Relaxed crystal structures

LiBeSb (F-43m), relaxed in r2SCAN+rVV10:
{"group": "F-43m", "cell": {"a": 5.864}, "sites": [["Li", "4b", 0.5, 0.5, 0.5], ["Be", "4c", 0.25, 0.25, 0.25], ["Sb", "4a", 0, 0, 0]]}

SrMg5Sb4 (P-3m1), relaxed in r2SCAN+rVV10:
{"group": "P-3m1", "cell": {"a": 4.63, "c": 15.055}, "sites": [["Sr", "1a", 0, 0, 0], ["Mg", "1b", 0, 0, 0.5], ["Mg", "2d", "1/3", "2/3", 0.3277], ["Mg", "2d", "1/3", "2/3", 0.8028], ["Sb", "2d", "1/3", "2/3", 0.1352], ["Sb", "2d", "1/3", "2/3", 0.6087]]}

SrBe2As2 (P-3m1), relaxed in r2SCAN+rVV10:
{"group": "P-3m1", "cell": {"a": 3.932, "c": 7.073}, "sites": [["Sr", "1a", 0, 0, 0], ["Be", "2d", "1/3", "2/3", 0.62], ["As", "2d", "1/3", "2/3", 0.2913]]}

SrMgBeSb2 (P3m1), relaxed in r2SCAN:
{"group": "P3m1", "cell": {"a": 4.521, "c": 7.725}, "sites": [["Sr", "1a", 0, 0, 0], ["Mg", "1b", "1/3", "2/3", 0.6206], ["Be", "1c", "2/3", "1/3", 0.3787], ["Sb", "1b", "1/3", "2/3", 0.2667], ["Sb", "1c", "2/3", "1/3", 0.7268]]}

LiBeSb (R3m), relaxed in r2SCAN+rVV10:
{"group": "R3m", "cell": {"a": 4.149, "c": 30.408}, "sites": [["Li", "3a", 0, 0, 0.388], ["Li", "3a", 0, 0, 0.4964], ["Li", "3a", 0, 0, 0.6079], ["Be", "3a", 0, 0, 0.0841], ["Be", "3a", 0, 0, 0.3054], ["Be", "3a", 0, 0, 0.8622], ["Sb", "3a", 0, 0, -0.0002], ["Sb", "3a", 0, 0, 0.2213], ["Sb", "3a", 0, 0, 0.7771]]}
